Relaxed surfaces of NiMn4Sb2 (I4/mcm)

Miller indices refer to the conventional cell with roughly a = 9.9 Å, c = 4.8 Å. A slab's termination, or an adsorbate's site, needn't be the most stable one. Unless it was free, the lattice is the bulk crystal's, which may come from another functional.

A (110) slab (32 Mn, 8 Ni and 16 Sb atoms, net moment 132 μB), relaxed in r2SCAN:
56
Lattice="7.57 0 0 -3.2285 9.3454 0 0 0 28.5901" pbc="T T F"
Sb 0.962 0.59 7.034
Sb 5.801 1.746 7.034
Mn 5.282 4.306 8.722
Mn -1.748 7.376 8.722
Mn 0.055 2.574 8.829
Mn 3.48 9.108 8.829
Sb 2.593 3.604 9.048
Sb 0.941 8.078 9.048
Mn 1.856 0.659 9.815
Mn 4.907 1.678 9.815
Mn 0.29 5.34 9.895
Mn 3.244 6.342 9.895
Ni -2.018 5.841 10.641
Ni -1.182 3.509 10.727
Ni 4.717 8.173 10.727
Ni -0.404 1.168 10.791
Mn 1.114 2.994 11.54
Mn 4.076 4.015 11.507
Mn -0.541 7.667 11.507
Mn 2.42 8.688 11.54
Sb 3.381 1.168 12.127
Sb 1.767 5.841 12.234
Mn 0.784 0.262 12.73
Mn 5.978 2.074 12.73
Mn -0.843 4.95 12.696
Mn 4.377 6.732 12.696
Sb 0.621 2.811 14.295
Sb 4.545 4.174 14.295
Sb -1.01 7.508 14.295
Sb 2.913 8.87 14.295
Mn 0.784 0.262 15.86
Mn 5.978 2.074 15.86
Mn -0.843 4.95 15.894
Mn 4.377 6.732 15.894
Sb 1.767 5.841 16.356
Sb 3.381 1.168 16.464
Mn 1.114 2.994 17.05
Mn 2.42 8.688 17.05
Mn 4.076 4.015 17.083
Mn -0.541 7.667 17.083
Ni -0.404 1.168 17.799
Ni -1.182 3.509 17.863
Ni -2.018 5.841 17.949
Ni 4.717 8.173 17.863
Mn 0.29 5.34 18.695
Mn 3.244 6.342 18.695
Mn 1.856 0.659 18.775
Mn 4.907 1.678 18.775
Sb 2.593 3.604 19.542
Sb 0.941 8.078 19.542
Mn 0.055 2.574 19.761
Mn 3.48 9.108 19.761
Mn 5.282 4.306 19.868
Mn -1.748 7.376 19.868
Sb 0.962 0.59 21.556
Sb 5.801 1.746 21.556

A (001) slab (40 Mn, 10 Ni and 20 Sb atoms, net moment 167.9 μB), relaxed in r2SCAN:
70
Lattice="10.1187 0 0 0 10.1187 0 0 0 26.6392" pbc="T T F"
Ni 0 0 7.209
Sb 3.439 1.624 8.167
Sb 8.495 3.439 8.167
Sb 1.624 6.679 8.167
Sb 6.679 8.495 8.167
Mn 8.102 0.732 8.432
Mn 0.732 2.016 8.432
Mn 9.387 8.102 8.432
Mn 2.016 9.387 8.432
Mn 5.808 3.012 8.489
Mn 3.012 4.311 8.489
Mn 7.107 5.808 8.489
Mn 4.311 7.107 8.489
Ni 0 0 9.637
Ni 5.059 5.059 9.579
Mn 1.989 0.888 10.85
Sb 6.464 1.398 10.862
Mn 9.231 1.989 10.85
Mn 4.176 3.074 10.86
Sb 1.398 3.654 10.862
Mn 7.045 4.176 10.86
Mn 3.074 5.942 10.86
Sb 8.721 6.464 10.862
Mn 5.942 7.045 10.86
Mn 0.888 8.13 10.85
Sb 3.654 8.721 10.862
Mn 8.13 9.231 10.85
Ni 0 0 12.084
Ni 5.059 5.059 12.079
Mn 8.114 0.812 13.32
Sb 3.575 1.488 13.32
Mn 0.812 2.005 13.32
Mn 5.867 3.05 13.32
Sb 8.631 3.575 13.32
Mn 3.05 4.251 13.32
Mn 7.068 5.867 13.32
Sb 1.488 6.544 13.32
Mn 4.251 7.068 13.32
Mn 9.307 8.114 13.32
Sb 6.544 8.631 13.32
Mn 2.005 9.307 13.32
Ni 0 0 14.555
Ni 5.059 5.059 14.56
Mn 1.989 0.888 15.789
Sb 6.464 1.398 15.777
Mn 9.231 1.989 15.789
Mn 4.176 3.074 15.779
Sb 1.398 3.654 15.777
Mn 7.045 4.176 15.779
Mn 3.074 5.942 15.779
Sb 8.721 6.464 15.777
Mn 5.942 7.045 15.779
Mn 0.888 8.13 15.789
Sb 3.654 8.721 15.777
Mn 8.13 9.231 15.789
Ni 0 0 17.002
Ni 5.059 5.059 17.06
Mn 8.102 0.732 18.208
Mn 0.732 2.016 18.208
Mn 5.808 3.012 18.15
Mn 3.012 4.311 18.15
Mn 7.107 5.808 18.15
Mn 4.311 7.107 18.15
Mn 9.387 8.102 18.208
Mn 2.016 9.387 18.208
Sb 3.439 1.624 18.473
Sb 8.495 3.439 18.473
Sb 1.624 6.679 18.473
Sb 6.679 8.495 18.473
Ni 0 0 19.431

A (411) slab (40 Mn, 10 Ni and 20 Sb atoms, net moment 162.7 μB), relaxed in r2SCAN:
70
Lattice="10.3046 0 0 1.4105 11.1731 0 0 0 24.2705" pbc="T T F"
Sb 7.716 3.677 7.15
Mn 0.417 2.844 7.318
Ni 4.545 1.236 7.37
Mn 2.186 0.449 7.483
Sb 7.453 7.585 7.627
Mn 2.283 5.059 7.779
Sb 11.225 7.608 7.804
Mn 9.306 9.625 7.839
Sb 9.627 0.517 8.031
Mn 6.25 10.127 7.969
Mn 4.993 3.609 8.079
Mn 9.621 5.449 8.1
Mn 6.804 1.266 8.262
Ni 2.719 2.665 8.279
Sb 4.311 6.215 9.225
Ni 0.879 3.963 9.414
Mn 7.148 5.367 9.457
Mn 8.904 2.976 9.639
Mn 4.137 1.185 9.688
Sb 3.903 9.974 9.693
Mn 9.101 7.609 9.934
Mn 1.173 1.547 9.968
Mn 1.355 6.284 10.236
Mn 6.227 8.055 10.201
Sb 7.863 10.399 10.23
Mn 3.156 3.867 10.388
Ni 9.405 5.238 10.549
Sb 6.084 2.99 10.579
Ni 7.636 6.556 11.618
Mn 3.599 7.974 11.626
Sb 11.003 8.827 11.561
Mn 5.363 5.614 11.766
Mn 0.576 3.763 11.875
Sb 9.288 1.465 11.99
Mn 5.527 10.257 12.016
Sb 2.796 1.799 12.28
Mn 7.966 4.18 12.254
Mn 2.613 10.674 12.395
Mn 8.131 8.823 12.505
Mn 9.895 6.463 12.644
Sb 2.491 5.61 12.71
Ni 5.858 7.881 12.653
Sb 5.999 0.274 13.691
Ni 4.089 9.199 13.722
Mn 10.338 10.57 13.883
Sb 5.631 4.037 14.041
Mn 1.835 8.153 14.034
Mn 7.266 6.382 14.069
Mn 0.606 1.717 14.303
Mn 4.393 6.828 14.336
Mn 3.179 0.287 14.631
Mn 7.946 2.079 14.583
Sb 9.591 4.463 14.578
Mn 6.346 9.07 14.814
Ni 2.31 10.474 14.857
Sb 9.183 8.221 15.046
Ni 9.365 0.599 15.991
Mn 5.279 1.998 16.009
Sb 2.457 2.746 16.239
Mn 3.873 8.988 16.17
Mn 8.501 10.828 16.191
Mn 7.244 4.31 16.301
Mn 4.188 4.812 16.432
Sb 2.269 6.829 16.467
Mn 11.211 9.377 16.492
Sb 6.041 6.851 16.643
Mn 9.897 2.815 16.787
Ni 7.539 2.028 16.901
Mn 1.362 0.42 16.953
Sb 5.778 10.76 17.121

A (110) slab (16 Mn, 4 Ni and 8 Sb atoms, net moment 65 μB), relaxed in r2SCAN with the first 12 atoms held:
28
Lattice="4.9437 0 0 2.4718 7.155 0 0 0 27.0065" pbc="T T F"
Sb 4.944 3.578 10.629
Mn 4.944 0.824 11.128
Mn 4.944 6.331 11.128
Sb 2.472 1.495 12.711
Sb 2.472 5.66 12.711
Mn 4.944 0.824 14.295
Mn 4.944 6.331 14.295
Sb 4.944 3.578 14.794
Mn 2.472 1.994 15.465
Mn 2.472 5.161 15.465
Ni 1.236 0 16.289
Ni 3.708 0 16.289
Mn 2.472 0.833 7.21
Mn 2.472 6.322 7.21
Sb 2.472 3.578 7.361
Mn 4.944 2.024 8.295
Mn 4.944 5.131 8.295
Ni 1.236 0 9.105
Ni 3.708 0 9.105
Mn 2.472 2.018 9.953
Mn 2.472 5.137 9.953
Mn 4.944 1.982 17.143
Mn 4.944 5.173 17.143
Sb 2.472 3.578 17.825
Mn 2.472 0.857 18.308
Mn 2.472 6.298 18.308
Sb 4.944 1.368 19.795
Sb 4.944 5.787 19.795

A (301) slab (32 Mn, 8 Ni and 16 Sb atoms, net moment 130 μB), relaxed in r2SCAN:
56
Lattice="10.1187 0 0 5.0594 8.977 0 0 0 25.9308" pbc="T T F"
Sb 1.569 1.996 7.314
Mn 5.893 8.195 7.323
Mn 3.057 4.356 8.119
Ni 5 5.828 8.177
Mn 13.286 7.472 8.19
Mn 9.343 1.265 8.601
Sb 8.558 4.207 8.649
Sb 6.678 0.915 8.86
Mn 5.874 3.642 9.121
Ni 5.129 7.973 9.537
Mn 2.014 0.573 9.612
Mn 7.014 6.386 9.587
Mn 10.911 3.188 9.923
Sb 11.581 6.122 9.924
Sb 3.544 2.876 10.435
Mn 4.256 5.8 10.445
Mn 8.117 2.516 10.89
Mn 13.165 8.561 10.873
Ni 10.123 1.028 10.95
Mn 9.277 5.176 11.281
Sb 8.671 8.115 11.297
Sb 6.52 4.888 11.852
Mn 5.889 7.87 11.895
Mn 12.1 4.558 12.226
Mn 1.976 1.598 12.348
Ni 10.11 3.065 12.297
Mn 10.945 7.237 12.657
Sb 6.55 1.206 12.793
Sb 13.688 6.961 13.137
Mn 9.292 0.931 13.273
Ni 10.128 5.102 13.634
Mn 8.143 6.569 13.583
Mn 8.138 3.609 13.705
Mn 4.23 0.297 14.036
Sb 3.599 3.279 14.079
Sb 1.448 0.052 14.634
Mn 10.96 2.991 14.649
Mn 12.121 5.652 15.041
Ni 10.115 7.139 14.981
Mn 12.132 8.583 15.058
Mn 5.863 2.367 15.486
Sb 6.575 5.291 15.496
Sb 8.657 2.045 16.007
Mn 9.327 4.979 16.008
Mn 3.104 1.781 16.344
Mn 8.105 7.594 16.318
Ni 4.99 0.194 16.393
Mn 4.245 4.525 16.81
Sb 13.56 7.253 17.071
Sb 11.679 3.961 17.282
Mn 10.894 6.903 17.329
Mn 6.952 0.696 17.741
Ni 5.119 2.339 17.754
Mn 7.062 3.811 17.812
Sb 8.549 6.172 18.617
Mn 9.285 8.949 18.608

A (211) slab (32 Mn, 8 Ni and 16 Sb atoms, net moment 130 μB), relaxed in r2SCAN:
56
Lattice="7.57 0 0 -2.4214 10.016 0 0 0 27.8553" pbc="T T F"
Mn 3.492 3.052 7.317
Mn 1.507 5.145 7.82
Mn 6.535 3.691 7.937
Ni 1.328 2.675 8.136
Sb 1.206 8.014 8.383
Sb 4.191 5.489 8.555
Mn 2.517 0.576 8.894
Sb 5.045 1.683 9.057
Mn -0.84 6.412 9.092
Sb 5.364 9.112 9.42
Ni 0.373 4.307 9.788
Mn 2.678 3.363 10.009
Mn 0.055 1.854 10.162
Mn 1.866 6.249 10.464
Mn 5.634 4.08 10.694
Mn -0.038 8.365 11.045
Mn 4.873 6.959 11.204
Ni -0.426 5.929 11.457
Sb 2.23 1.297 11.842
Sb 2.556 8.645 12.033
Mn 0.765 3.891 12.204
Mn 5.185 9.622 12.309
Sb 3.367 4.923 12.423
Sb 6.142 2.224 12.747
Ni -1.214 7.566 13.106
Mn 1.069 6.621 13.314
Mn 5.969 5.14 13.475
Mn 0.275 9.408 13.824
Mn 4.067 7.354 14.031
Mn 0.794 1.606 14.38
Mn 5.694 0.125 14.542
Ni -2.014 9.197 14.749
Sb 0.62 4.522 15.109
Sb 3.396 1.823 15.433
Mn -0.843 7.14 15.547
Mn 5.998 2.856 15.651
Sb 1.785 8.117 15.823
Sb 4.533 5.449 16.013
Ni 7.188 0.818 16.398
Mn -0.532 9.804 16.651
Mn 4.38 8.397 16.811
Mn 1.129 2.666 17.162
Mn 4.897 0.497 17.391
Mn -0.862 4.892 17.694
Mn 4.085 3.384 17.846
Ni 6.389 2.439 18.067
Sb -1.023 7.65 18.435
Mn 0.033 0.334 18.764
Sb 1.718 5.063 18.798
Mn 4.246 6.171 18.961
Sb 2.572 1.257 19.3
Sb 3.135 8.749 19.472
Ni 5.435 4.071 19.719
Mn 0.228 3.055 19.918
Mn 5.256 1.601 20.035
Mn 3.271 3.694 20.538

A (001) slab (40 Mn, 10 Ni and 20 Sb atoms, net moment 167.9 μB), relaxed in r2SCAN with the first 28 atoms held:
70
Lattice="10.1187 0 0 0 10.1187 0 0 0 25.4032" pbc="T T F"
Ni 0 0 10.848
Ni 5.059 5.059 10.848
Mn 8.126 0.827 12.084
Sb 3.587 1.472 12.084
Mn 0.827 1.993 12.084
Mn 5.886 3.067 12.084
Sb 8.646 3.587 12.084
Mn 3.067 4.232 12.084
Mn 7.052 5.886 12.084
Sb 1.472 6.532 12.084
Mn 4.232 7.052 12.084
Mn 9.292 8.126 12.084
Sb 6.532 8.646 12.084
Mn 1.993 9.292 12.084
Ni 0 0 13.32
Ni 5.059 5.059 13.32
Mn 1.993 0.827 14.555
Sb 6.532 1.472 14.555
Mn 9.292 1.993 14.555
Mn 4.232 3.067 14.555
Sb 1.472 3.587 14.555
Mn 7.052 4.232 14.555
Mn 3.067 5.886 14.555
Sb 8.646 6.532 14.555
Mn 5.886 7.052 14.555
Mn 0.827 8.126 14.555
Sb 3.587 8.646 14.555
Mn 8.126 9.292 14.555
Sb 3.43 1.63 6.9
Sb 8.489 3.43 6.9
Sb 1.63 6.689 6.9
Sb 6.689 8.489 6.9
Mn 8.069 0.74 7.253
Mn 0.74 2.05 7.253
Mn 5.8 3.009 7.253
Mn 3.009 4.319 7.253
Mn 7.109 5.8 7.253
Mn 4.319 7.109 7.253
Mn 9.378 8.069 7.253
Mn 2.05 9.378 7.253
Ni 0 0 8.346
Ni 5.059 5.059 8.346
Mn 1.986 0.887 9.623
Mn 9.232 1.986 9.623
Mn 4.173 3.073 9.623
Mn 7.045 4.173 9.623
Mn 3.073 5.946 9.623
Mn 5.946 7.045 9.623
Mn 0.887 8.133 9.623
Mn 8.133 9.232 9.623
Sb 6.453 1.394 9.65
Sb 1.394 3.665 9.65
Sb 8.725 6.453 9.65
Sb 3.665 8.725 9.65
Ni 0 0 15.78
Ni 5.059 5.059 15.78
Mn 8.113 0.761 16.988
Mn 0.761 2.005 16.988
Mn 5.82 3.054 16.988
Mn 3.054 4.299 16.988
Mn 7.065 5.82 16.988
Mn 4.299 7.065 16.988
Mn 9.358 8.113 16.988
Mn 2.005 9.358 16.988
Sb 3.47 1.59 17.184
Sb 8.529 3.47 17.184
Sb 1.59 6.649 17.184
Sb 6.649 8.529 17.184
Ni 0 0 18.209
Ni 5.059 5.059 18.209

A (321) slab (40 Mn, 10 Ni and 20 Sb atoms, net moment 162 μB), relaxed in r2SCAN:
70
Lattice="7.57 0 0 3.5343 13.6988 0 0 0 27.2086" pbc="T T F"
Sb 7.805 4.156 7.123
Mn 0.684 1.354 7.299
Mn 6.241 12.954 7.306
Mn 9.288 13.612 7.749
Sb 3.332 1.979 7.948
Mn 5.917 2.757 8.245
Ni 4.08 12.72 8.189
Sb 7.76 12.005 9.33
Ni 7.131 0.966 9.423
Mn 5.253 10.856 9.416
Mn 6.697 5.285 9.534
Sb 6.358 8.264 9.521
Mn 1.052 3.031 9.588
Mn 1.873 0.141 9.856
Mn 4.022 3.868 10.171
Mn 4.817 0.98 10.349
Sb 2.95 9.548 10.277
Sb 1.795 5.757 10.352
Mn 10.36 12.383 10.352
Ni 6.314 2.992 10.599
Mn 4.316 6.857 10.582
Ni 5.524 5.011 11.749
Mn 7.507 1.201 11.843
Sb 2.527 2.209 11.838
Mn 7.011 7.018 11.927
Mn 5.135 9.229 12.031
Sb 4.954 12.263 12.104
Mn 7.821 4.168 12.173
Mn 2.458 7.907 12.527
Mn 5.148 2.755 12.743
Mn 3.236 5.043 12.73
Sb 8.883 13.382 12.766
Ni 4.733 6.981 13.002
Sb 7.727 9.713 13.007
Mn 10.335 10.739 12.978
Mn 5.918 5.199 14.231
Sb 8.526 6.225 14.201
Ni 3.95 8.958 14.207
Sb 7.37 2.557 14.443
Mn 5.447 10.896 14.479
Mn 3.534 13.183 14.466
Mn 6.225 8.032 14.681
Mn 8.431 11.771 15.036
Sb 3.729 3.676 15.104
Mn 3.548 6.71 15.178
Mn 9.242 8.921 15.282
Sb 2.622 0.031 15.37
Mn 5.211 1.039 15.366
Ni 3.159 10.928 15.459
Mn 4.367 9.081 16.626
Ni 9.939 12.946 16.609
Mn 0.332 1.26 16.86
Mn 5.893 3.556 16.857
Sb 5.732 6.39 16.931
Sb 6.888 10.182 16.857
Mn 4.661 12.071 17.038
Mn 3.276 2.098 17.353
Mn 7.631 12.908 17.62
Sb 2.325 7.675 17.688
Mn 9.555 10.654 17.675
Ni 5.588 1.274 17.785
Mn 3.429 5.083 17.792
Sb 8.493 3.934 17.879
Ni 4.602 3.219 19.02
Mn 10.336 13.181 18.964
Sb 1.816 0.261 19.261
Mn 6.965 2.327 19.46
Mn 4.464 0.886 19.91
Mn 2.442 2.985 19.903
Sb 8.448 11.783 20.086

A (112) slab (40 Mn, 10 Ni and 20 Sb atoms, net moment 168 μB), relaxed in r2SCAN:
70
Lattice="7.57 0 0 0 14.3101 0 0 0 25.9617" pbc="T T F"
Ni 1.255 0.039 7.194
Sb 4.939 1.225 7.229
Mn 6.613 8.032 7.733
Sb 7.177 10.737 7.733
Mn 6.574 13.444 7.714
Mn 7.469 1.938 8.056
Mn 7.556 5.163 8.153
Sb 2.091 3.543 8.65
Mn 1.632 12.379 8.615
Mn 1.611 9.17 8.73
Mn 2.755 0.847 8.943
Mn 2.647 6.225 9.082
Sb 4.228 8.49 9.133
Ni 0.453 0.012 9.503
Ni 0.426 7.14 9.451
Sb 4.216 12.792 9.464
Mn 5.681 0.793 9.989
Sb 6.06 3.587 10.068
Mn 5.677 6.34 10.061
Mn 6.761 9.182 10.391
Mn 6.818 12.301 10.385
Mn 0.779 2.03 10.887
Mn 0.75 5.115 10.956
Sb 1.449 10.728 11.197
Mn 1.885 7.961 11.33
Mn 1.912 13.505 11.32
Ni 7.182 0.007 11.816
Sb 3.383 1.513 11.822
Ni 7.17 7.157 11.816
Sb 3.371 5.622 11.859
Mn 4.867 7.982 12.299
Mn 4.875 13.483 12.304
Sb 5.337 10.726 12.475
Mn 5.988 1.994 12.698
Mn 5.992 5.15 12.723
Mn 7.534 9.16 13.239
Mn 7.538 12.316 13.264
Sb 0.619 3.584 13.487
Mn 1.08 0.827 13.657
Mn 1.089 6.329 13.663
Ni 6.356 7.153 14.146
Sb 2.585 8.688 14.103
Sb 2.573 12.797 14.14
Ni 6.344 14.303 14.145
Mn 4.043 0.805 14.641
Mn 4.071 6.349 14.632
Sb 4.507 3.582 14.765
Mn 5.205 9.195 15.006
Mn 5.177 12.28 15.075
Mn 6.708 2.009 15.577
Mn 6.765 5.128 15.571
Mn 0.279 7.97 15.901
Sb 7.466 10.723 15.893
Mn 0.274 13.517 15.972
Sb 1.74 1.518 16.498
Ni 5.53 7.17 16.511
Ni 5.503 14.298 16.458
Sb 1.727 5.821 16.829
Mn 3.309 8.085 16.88
Mn 3.2 13.463 17.019
Mn 4.344 5.14 17.232
Mn 4.324 1.931 17.347
Sb 3.865 10.767 17.312
Mn 5.969 9.147 17.809
Mn 6.056 12.372 17.906
Mn 6.951 0.866 18.247
Sb 6.349 3.573 18.228
Mn 6.913 6.278 18.228
Sb 1.017 13.085 18.732
Ni 4.7 14.272 18.768

A (112) slab (40 Mn, 10 Ni and 20 Sb atoms, net moment 168 μB), relaxed in r2SCAN with the first 26 atoms held:
70
Lattice="7.57 0 0 0 14.3101 0 0 0 25.4446" pbc="T T F"
Mn 7.542 9.149 10.914
Mn 7.542 12.316 10.914
Sb 0.606 3.578 11.133
Mn 1.077 0.824 11.296
Mn 1.077 6.331 11.296
Ni 6.359 0 11.813
Ni 6.359 7.155 11.813
Sb 2.574 8.65 11.813
Sb 2.574 12.815 11.813
Mn 4.071 0.824 12.33
Mn 4.071 6.331 12.33
Sb 4.542 3.578 12.493
Mn 5.177 9.149 12.712
Mn 5.177 12.316 12.712
Mn 6.735 1.994 13.25
Mn 6.735 5.161 13.25
Sb 7.369 10.733 13.469
Mn 0.27 7.979 13.632
Mn 0.27 13.486 13.632
Ni 5.552 0 14.149
Sb 1.767 1.495 14.149
Sb 1.767 5.66 14.149
Ni 5.552 7.155 14.149
Mn 3.264 7.979 14.666
Mn 3.264 13.486 14.666
Sb 3.735 10.733 14.829
Ni 0.387 7.195 7.189
Sb 4.086 8.386 7.249
Sb 4.086 13.08 7.249
Ni 0.387 14.27 7.189
Mn 5.713 0.868 7.726
Mn 5.713 6.287 7.726
Sb 6.316 3.578 7.784
Mn 6.611 9.098 8.068
Mn 6.611 12.367 8.068
Mn 0.787 1.937 8.604
Mn 0.787 5.218 8.604
Sb 1.159 10.733 8.718
Mn 1.895 8.035 8.916
Mn 1.895 13.43 8.916
Sb 3.375 1.492 9.463
Sb 3.375 5.663 9.463
Ni 7.176 7.163 9.501
Ni 7.176 14.302 9.501
Mn 4.84 7.975 9.998
Mn 4.84 13.49 9.998
Sb 5.308 10.733 10.194
Mn 5.969 2.01 10.378
Mn 5.969 5.145 10.378
Mn 4.409 2.043 15.028
Mn 4.409 5.112 15.028
Mn 5.976 9.174 15.58
Mn 5.976 12.291 15.58
Mn 7.045 0.798 15.919
Mn 7.045 6.357 15.919
Sb 6.704 3.578 16.039
Ni 4.729 0.018 16.532
Ni 4.729 7.137 16.532
Sb 0.93 8.524 16.838
Sb 0.93 12.942 16.838
Mn 2.492 0.909 16.892
Mn 2.492 6.246 16.892
Mn 3.556 9.148 17.286
Mn 3.556 12.318 17.286
Sb 2.936 3.578 17.475
Mn 5.122 1.988 17.843
Mn 5.122 5.167 17.843
Mn 6.123 8.024 18.25
Sb 5.535 10.733 18.337
Mn 6.123 13.441 18.25

A (101) slab (24 Mn, 6 Ni and 12 Sb atoms, net moment 98 μB), relaxed in r2SCAN:
42
Lattice="7.57 0 0 0.8071 7.5268 0 0 0 26.8795" pbc="T T F"
Mn 3.52 0.447 7.352
Sb 7.941 4.855 7.489
Mn 2.568 3.3 7.899
Ni 1.362 1.148 7.963
Mn 6.589 0.005 8.124
Sb 5.146 2.387 8.226
Mn 2.361 6.328 8.649
Mn 7.625 2.748 9.408
Sb 4.97 6.352 9.612
Mn 2.698 1.303 9.951
Ni 0.392 0.383 10.13
Mn 7.625 5.684 10.333
Sb 2.241 3.959 10.705
Mn 5.664 0.971 10.794
Mn 2.69 6.55 11.602
Sb 6.131 3.537 11.874
Mn 0.763 1.816 12.125
Ni 7.966 7.164 12.327
Mn 5.692 6.214 12.554
Sb 3.391 1.044 12.78
Mn 0.773 4.823 13.081
Mn 5.99 1.254 13.799
Sb 3.372 5.032 14.099
Mn 1.878 7.389 14.326
Ni 7.174 6.439 14.553
Mn 6 4.261 14.755
Sb 0.631 2.539 15.006
Mn 4.88 7.053 15.278
Mn 1.098 5.106 16.086
Sb 4.522 2.118 16.174
Mn 6.707 0.392 16.546
Ni 6.371 5.693 16.75
Mn 4.065 4.773 16.928
Sb 2.6 7.251 17.268
Mn 6.708 3.329 17.471
Mn 5.209 7.276 18.231
Sb 1.617 3.69 18.653
Mn 7.743 6.071 18.756
Ni 5.401 4.928 18.916
Mn 4.195 2.777 18.98
Sb 6.392 1.222 19.39
Mn 3.242 5.63 19.527
